Relaxed surfaces of MnNi2Cl6 (P-3m1)

Miller indices refer to the conventional cell with roughly a = 3.5 Å, c = 17.4 Å. A slab's termination, or an adsorbate's site, needn't be the most stable one. Unless it was free, the lattice is the bulk crystal's, which may come from another functional.

A (0001) slab (12 Cl, 2 Mn and 4 Ni atoms), relaxed in r2SCAN+rVV10+U with the first 12 atoms held:
18
Lattice="3.5316 0 0 -1.7658 3.0585 0 0 0 45.9522" pbc="T T F"
Cl 1.766 1.019 12.823
Ni 0 2.039 14.129
Cl 0 0 15.435
Cl 0 2.039 18.511
Mn 0 0 19.975
Cl 1.766 1.019 21.438
Cl 0 0 24.514
Ni 1.766 1.019 25.82
Cl 0 2.039 27.126
Cl 1.766 1.019 30.197
Ni 0 2.039 31.503
Cl 0 0 32.809
Cl 0 0 7.138
Ni 1.766 1.019 8.446
Cl 0 2.039 9.753
Cl 0 2.039 35.893
Mn 0 0 37.357
Cl 1.766 1.019 38.823
